Hf2CrSi2 (C2/m)

This crystal was derived from Hf2FeSi2 (C2/m; itself a constructed crystal) by replacing Fe by Cr.

How was it computed?
Structure relaxed by PBEsol in the program VASP. Also run on that structure: r2SCAN (VASP). Relaxed separately: the machine-learned potential PET-OMat-S.

Computing times, on virtual CPUs of a shared Intel Xeon server
Method | k-points | One run
PBEsol (VASP) | 9×9×4 | 4.2 min on 8 CPUs
r2SCAN (VASP) | 9×9×4 | 12 min on 6 CPUs
PET-OMat-S | n/a | under 1 s on 1 CPU
One run is the wall time to compute the 10-atom cell from scratch, at fixed geometry with those k-points, plus any analysis of its bands, orbitals and charges, which differs between methods.

The density of states is a broadened average over interpolated bands, and can be 20% or more from the value at the Fermi level itself. The spins were started parallel, and another order may lie lower.

Where are the atoms?
The crystal is monoclinic, C2/m (No. 12), with a = 10.123 Å, b = 3.729 Å, c = 9.498 Å, β = 118.2°. Its sites are Si 4i (0.6345, 0, 0.065), 4i (0.5156, 0, 0.382); Cr 4i (0.2841, 0, 0.132); Hf 4i (0.0071, 0, 0.178), 4i (0.1932, 0, 0.609).

What is known of its stability?
At 0 K, PET-OMat-S finds no imaginary vibration in a supercell of 40 atoms.

What does the calculation predict?
Property | PBEsol | PET-OMat-S | r2SCAN
Formation energy (eV/atom) | −0.687 | −0.630 | n/a
Spin moment per atom (μB) | 0.15 | n/a | 0.32
Volume per atom (Å³) | 15.80 | 16.29 | n/a
Bulk modulus (GPa) | n/a | 152 | n/a
Density of states at E_F (states/eV per atom) | 0.64 | n/a | 0.47

It has no band gap in PBEsol, and the states at the Fermi level are mainly Cr d and Hf d.